Relaxed structures from a DFT study of an N dangling bond (backed by three Ga) near the interface of Si3N4 on the polar faces of GaN

They can include metastable forms and reference structures, such as a clean host or a free molecule. Learned potentials proposed many of the starting structures, and made any amorphous part.

A reaction's end (Ga75H21N146Si50), relaxed in HSE06:
292
Lattice="11.4786 0 0 -0.4415 11.4701 0 -0.2932 -0.2245 23.9293" pbc="T T T"
H 7.157 10.343 0.025
N 10.162 1.234 0.44
N 0.03 6.631 0.523
N 9.181 4.409 0.684
N 6.996 1.96 0.807
N 3.843 2.714 0.838
N 0.763 3.568 0.833
N 6.133 4.983 0.761
N 2.162 8.862 0.847
N 10.542 9.641 0.792
N 4.303 11.088 0.778
N 1.686 0.43 0.86
N 3.053 5.779 0.882
N 8.307 7.38 0.885
N 5.256 8.079 0.907
N 7.41 10.397 0.999
Ga 8.732 2.517 1.262
Ga 10.071 7.826 1.331
Ga 9.226 10.974 1.318
Ga 0.406 1.683 1.364
Ga 5.702 3.182 1.411
Ga 10.947 4.883 1.412
Ga 7.861 5.646 1.426
Ga 4.754 6.262 1.42
Ga 1.774 7.032 1.367
Ga 0.839 10.182 1.417
Ga 6.531 0.272 1.469
Ga 3.373 0.904 1.461
Ga 2.584 4.087 1.468
Ga 7.031 8.565 1.546
Ga 3.919 9.333 1.503
N 0.353 1.745 3.339
N 8.797 2.506 3.272
N 10.968 4.836 3.333
N 10.119 7.855 3.32
N 9.216 10.94 3.294
N 6.53 0.201 3.411
N 3.475 0.95 3.408
N 5.654 3.261 3.369
N 2.569 4.001 3.409
N 7.873 5.543 3.377
N 4.814 6.317 3.39
N 1.692 7.091 3.354
N 3.906 9.368 3.419
N 0.816 10.13 3.38
N 6.993 8.622 3.469
Ga 1.682 0.457 3.992
Ga 10.089 1.237 3.991
Ga 7.012 2.001 3.962
Ga 3.903 2.737 4.029
Ga 0.799 3.515 3.996
Ga 9.206 4.277 3.974
Ga 6.11 5.033 4.015
Ga 3.025 5.808 3.98
Ga -0.055 6.608 4.015
Ga 8.352 7.336 3.987
Ga 2.121 8.861 4.027
Ga 10.528 9.644 3.978
Ga 7.452 10.423 4.006
Ga 5.232 8.086 4.057
Ga 4.341 11.158 4.062
N 7.007 1.989 5.933
N 9.216 4.275 5.932
N 3.021 5.805 5.948
N 8.343 7.345 5.948
N 10.527 9.651 5.941
N 1.688 0.46 5.965
N 10.092 1.224 5.956
N 3.902 2.744 5.98
N 0.808 3.512 5.953
N 6.114 5.033 5.962
N -0.065 6.582 5.965
N 5.224 8.096 5.995
N 2.129 8.875 5.976
N 7.454 10.417 5.961
N 4.342 11.16 6.004
Ga 6.561 0.209 6.598
Ga 3.446 0.967 6.622
Ga 0.379 1.734 6.621
Ga 8.763 2.496 6.582
Ga 5.674 3.247 6.59
Ga 2.576 4.025 6.596
Ga 10.978 4.79 6.588
Ga 7.885 5.557 6.554
Ga 4.784 6.299 6.596
Ga 1.711 7.084 6.593
Ga 10.099 7.877 6.593
Ga 7.006 8.622 6.568
Ga 3.895 9.37 6.613
Ga 0.807 10.152 6.619
Ga 9.214 10.913 6.609
N 8.759 2.497 8.538
N 5.667 3.237 8.544
N 10.992 4.791 8.543
N 7.88 5.565 8.498
N 4.788 6.288 8.547
N 1.717 7.088 8.537
N 10.108 7.904 8.549
N 6.997 8.627 8.518
N 6.548 0.195 8.562
N 3.446 0.967 8.579
N 0.389 1.729 8.596
N 2.577 4.019 8.557
N 3.892 9.356 8.554
N 0.816 10.149 8.593
N 9.214 10.91 8.573
Ga 9.204 4.301 9.124
Ga -0.055 6.601 9.135
Ga 8.334 7.354 9.116
Ga 5.236 8.081 9.136
Ga 10.086 1.229 9.191
Ga 6.993 1.979 9.185
Ga 3.897 2.751 9.213
Ga 0.834 3.516 9.236
Ga 6.129 5.018 9.152
Ga 3.014 5.8 9.196
Ga 2.133 8.859 9.218
Ga 7.442 10.396 9.184
Ga 4.32 11.141 9.174
Ga 1.707 0.443 9.279
Ga 10.545 9.678 9.277
N 8.344 7.375 11.035
N 10.064 1.243 11.133
N 9.199 4.338 11.052
N 6.143 4.982 11.106
N 3.006 5.802 11.145
N -0.061 6.634 11.058
N 5.247 8.043 11.077
N 4.281 11.089 11.113
N 6.993 1.959 11.156
N 3.897 2.757 11.171
N 0.83 3.529 11.235
N 2.145 8.831 11.178
N 7.43 10.392 11.158
N 1.72 0.427 11.264
N 10.554 9.74 11.316
Ga 10.961 4.866 11.647
Ga 6.478 0.154 11.714
Ga 8.774 2.562 11.694
Ga 7.872 5.62 11.711
Ga 4.799 6.247 11.703
Ga 10.09 7.895 11.729
Ga 6.999 8.583 11.702
Ga 3.931 9.277 11.742
Ga 0.354 1.713 11.843
Ga 5.668 3.216 11.768
Ga 1.674 7.051 11.813
Ga 3.494 0.962 11.856
Ga 2.605 4.052 11.918
Ga 9.129 10.999 11.854
Ga 0.928 10.104 12
H 3.768 1.118 13.445
H 0.211 1.523 13.388
N 6.108 0.002 13.55
N 8.946 2.946 13.549
N 10.797 5.194 13.585
N 8.085 5.768 13.629
N 5.017 6.087 13.602
N 9.992 7.81 13.629
N 6.981 8.27 13.595
N 1.396 7.126 13.739
N 4.056 8.666 13.742
N 2.949 4.272 13.8
N 9.024 -0.003 13.94
N 5.575 3.123 13.87
H -0.014 4.532 14.003
N 1.567 9.809 13.96
H 6.545 3.374 14.09
Si 9.156 4.567 14.073
Si 8.398 7.407 14.147
H 4.264 9.601 14.122
Si 5.493 7.596 14.19
Si -0.223 6.83 14.26
Si 4.553 4.636 14.356
H 0.455 2.654 14.458
Si 2.381 8.332 14.478
H 9.321 10.972 14.484
Si 5.6 1.329 14.575
Si 6.96 11.178 14.621
Si 8.838 1.712 14.711
N 0.557 3.393 15.157
N 7.257 1.371 15.285
Si 2.178 3.906 15.27
Si 0.899 10.591 15.252
N 1.524 0.797 15.508
N 9.209 4.32 15.741
N 10.675 10.642 15.678
N 3.367 2.735 15.847
N 4.659 0.458 15.902
N 10.103 1.833 15.908
N 5.692 7.641 15.903
N 8.465 7.848 15.857
N 6.591 10.171 15.929
N -0.393 6.78 16.012
N 4.702 4.823 16.089
Si 10.617 3.456 16.167
N 2.804 8.036 16.171
Si -0.097 0.8 16.278
Si 3.024 1.172 16.276
H 9.053 5.111 16.349
N 1.949 5.249 16.404
Si 7.034 8.582 16.432
Si 9.804 7.576 16.894
Si 4.375 7.922 16.896
N 1.289 10.021 16.895
Si 5.272 10.861 16.915
Si 4.534 3.332 16.98
H 6.41 2.038 17.061
Si 3.445 5.386 17.202
Si 0.491 5.747 17.151
Si -0.362 10.194 17.295
N 4.247 9.571 17.521
N 11.068 4.21 17.609
Si 2.513 9.159 17.594
N 5.685 2.342 17.715
H 6.811 6.039 17.826
N 2.589 1.347 17.922
N 10.301 8.91 17.935
N -0.144 0.307 18.002
N 9.401 6.432 18.095
N 4.067 6.692 18.099
N 6.842 0.11 18.18
N 3.5 3.996 18.202
N 7.083 8.763 18.151
H 2.038 0.608 18.33
N 0.601 6.752 18.583
H 8.748 2.138 18.678
Si 7.929 5.973 18.781
Si 2.683 2.717 18.935
Si 7.374 10.357 18.873
Si 10.069 3.886 19.046
N 9.659 2.205 19.121
Si 5.893 1.273 19.152
N 8.361 4.419 19.337
N 2.117 8.842 19.332
Si 10.374 0.684 19.421
Si 10.572 6.513 19.378
N 8.982 10.671 19.508
Si 10.113 9.297 19.627
Si 6.501 8.118 19.706
Si 4.278 6.261 19.816
Si 1.607 7.259 19.93
N 4.982 -0.093 19.957
N 1.319 3.022 19.97
N 3.847 2.268 20.095
N 10.942 4.974 20.066
N 5.43 4.891 20.166
N 7.487 6.84 20.236
N 2.567 5.855 20.262
N 9.875 7.78 20.323
N 4.899 7.922 20.265
N 6.676 9.734 20.325
N 6.408 2.467 20.363
Si 7.117 4.032 20.439
N 2.143 0.311 20.503
Si 1.134 4.65 20.61
N -0.025 9.881 20.584
Si 1.72 10.055 20.573
Si 3.779 0.718 20.797
Si 4.904 3.353 20.756
Si 4.762 9.72 20.798
N 10.996 0.927 21.14
Si 1.138 1.595 21.057
H -0.38 10.701 21.092
Si 8.691 7.274 21.44
N 0.692 7.351 21.531
H 0.152 8.214 21.489
N 3.136 9.874 21.674
Si 7.209 10.149 21.911
N 8.367 0.279 22.17
N 7.365 4.299 22.169
N 0.781 4.821 22.314
N 9.557 6.002 22.331
N 8.137 8.696 22.326
N 4.519 3.623 22.407
N 5.518 10.148 22.394
N 4.072 0.932 22.47
Si 9.822 1.261 22.52
N 1.68 2.296 22.538
N 10.126 3.03 22.519
H 5.477 6.106 22.547
H 7.588 0.818 22.569
Si -0.156 6.225 22.645
Si 8.964 4.385 22.85
Si 5.786 4.72 22.947
Si 0.385 3.349 23.044
Si 4.036 10.826 22.965
Si 3.431 2.401 23.05
H 8.08 8.366 23.301
H 10.264 9.432 23.704
H 5.004 7.89 23.819
H 1.923 8.645 23.757
